Relaxed surfaces of HfZrOs2 (Fm-3m)

Miller indices refer to the conventional cell with roughly a = 6.5 Å. A slab's termination, or an adsorbate's site, needn't be the most stable one. Unless it was free, the lattice is the bulk crystal's, which may come from another functional.

A (110) slab (7 Hf, 14 Os and 7 Zr atoms), relaxed in r2SCAN:
28
Lattice="4.6081 0 0 0 6.5168 0 0 0 28.8243" pbc="T T F"
Zr 0 3.258 7.42
Hf 0 0 7.492
Os 2.304 1.619 7.677
Os 2.304 4.898 7.677
Zr 2.304 0 9.785
Os 0 1.634 9.82
Hf 2.304 3.258 9.778
Os 0 4.883 9.82
Hf 0 0 12.1
Os 2.304 1.63 12.133
Zr 0 3.258 12.095
Os 2.304 4.887 12.133
Zr 2.304 0 14.412
Os 0 1.63 14.412
Hf 2.304 3.258 14.412
Os 0 4.887 14.412
Hf 0 0 16.725
Os 2.304 1.63 16.691
Zr 0 3.258 16.73
Os 2.304 4.887 16.691
Zr 2.304 0 19.039
Os 0 1.634 19.005
Hf 2.304 3.258 19.046
Os 0 4.883 19.005
Os 2.304 1.619 21.147
Os 2.304 4.898 21.147
Hf 0 0 21.332
Zr 0 3.258 21.404

A (100) slab (5 Hf, 10 Os and 5 Zr atoms), relaxed in r2SCAN:
20
Lattice="4.6081 0 0 0 4.6081 0 0 0 31.2921" pbc="T T F"
Os 0 2.304 7.825
Hf 0 0 9.127
Zr 2.304 2.304 9.06
Os 2.304 0 10.724
Os 0 2.304 10.795
Zr 0 0 12.382
Hf 2.304 2.304 12.373
Os 2.304 0 14.013
Os 0 2.304 14.022
Hf 0 0 15.646
Zr 2.304 2.304 15.646
Os 2.304 0 17.279
Os 0 2.304 17.27
Zr 0 0 18.91
Hf 2.304 2.304 18.919
Os 0 2.304 20.498
Os 2.304 0 20.568
Hf 0 0 22.165
Zr 2.304 2.304 22.232
Os 0 2.304 23.467

A (331) slab (14 Hf, 28 Os and 14 Zr atoms), relaxed in r2SCAN:
56
Lattice="9.2162 0 0 2.304 10.0431 0 0 0 25.4655" pbc="T T F"
Zr 4.605 3.138 7.651
Os 2.526 1.55 8.128
Os 6.683 1.552 8.123
Hf 6.911 9.97 8.267
Hf 2.301 10.011 8.354
Os 4.575 8.445 8.795
Os 9.252 8.456 8.792
Zr 2.329 6.849 8.913
Zr 6.883 6.833 8.934
Os 4.611 5.195 9.423
Os 9.21 5.354 9.527
Hf 2.231 3.704 9.677
Hf 6.984 3.698 9.675
Os 9.217 2.09 10.124
Os 4.606 2.116 10.177
Zr 2.327 0.518 10.498
Zr 6.888 0.52 10.498
Os 2.305 8.982 10.87
Os 6.912 8.961 10.888
Hf 4.601 7.386 11.231
Hf 9.224 7.4 11.235
Os 2.32 5.84 11.589
Os 6.896 5.841 11.597
Zr 4.607 4.234 11.954
Zr 9.216 4.255 11.965
Os 2.306 2.666 12.339
Os 6.91 2.658 12.331
Hf 9.217 1.068 12.703
Hf 4.607 1.046 12.762
Os 4.606 9.491 13.126
Os 9.218 9.499 13.134
Zr 2.305 7.923 13.511
Zr 6.912 7.902 13.5
Os 4.592 6.317 13.877
Os 9.232 6.316 13.869
Hf 2.311 4.772 14.235
Hf 6.905 4.757 14.23
Os 4.607 3.175 14.596
Os 9.216 3.196 14.578
Zr 2.282 1.597 14.968
Zr 6.937 1.594 14.967
Os 4.607 0.024 15.341
Os 2.307 10.042 15.289
Hf 4.681 8.453 15.789
Hf 9.144 8.46 15.79
Os 6.918 6.803 15.938
Os 2.301 6.962 16.043
Zr 9.245 5.325 16.532
Zr 4.583 5.309 16.553
Os 2.337 3.712 16.67
Os 6.876 3.701 16.673
Hf 4.611 2.147 17.111
Hf 9.218 2.188 17.199
Os 2.082 0.564 17.338
Os 7.141 0.562 17.342
Zr 2.307 9.02 17.815

A (111) slab (4 Hf, 8 Os and 4 Zr atoms), relaxed in r2SCAN with the first 6 atoms held:
16
Lattice="4.6081 0 0 -2.304 3.9907 0 0 0 29.1094" pbc="T T F"
Os 0 0 12.203
Hf 0 2.66 13.144
Os 2.304 1.33 14.084
Zr 0 0 15.025
Os 0 2.66 15.966
Hf 2.304 1.33 16.906
Zr 0 2.66 7.606
Os 2.304 1.33 8.541
Hf 0 0 9.319
Os 0 2.66 10.299
Zr 2.304 1.33 11.246
Os 0 0 17.836
Zr 0 2.66 18.811
Os 2.304 1.33 19.694
Hf 0 0 20.655
Os 0 2.66 21.31

A (211) slab (8 Hf, 16 Os and 8 Zr atoms), relaxed in r2SCAN:
32
Lattice="4.6081 0 0 0 11.2875 0 0 0 24.3117" pbc="T T F"
Hf 2.304 3.816 7.601
Zr 2.304 9.493 7.563
Os 2.304 0.889 7.783
Os 2.304 6.509 7.762
Zr 0 5.708 8.726
Hf 0 0.058 8.782
Os 0 2.94 8.842
Os 0 8.598 8.854
Zr 2.304 1.874 10.162
Os 2.304 4.696 10.176
Hf 2.304 7.519 10.153
Os 2.304 10.332 10.179
Os 0 0.933 11.489
Hf 0 3.778 11.456
Os 0 6.579 11.478
Zr 0 9.41 11.469
Os 2.304 2.829 12.823
Zr 2.304 5.64 12.842
Os 2.304 8.471 12.833
Hf 2.304 11.272 12.856
Zr 0 1.889 14.15
Os 0 4.718 14.133
Os 0 10.354 14.136
Hf 0 7.531 14.159
Os 2.304 0.823 15.469
Hf 2.304 3.704 15.53
Os 2.304 6.452 15.458
Zr 2.304 9.342 15.585
Os 0 2.874 16.529
Os 0 8.541 16.549
Zr 0 5.557 16.748
Hf 0 11.234 16.711
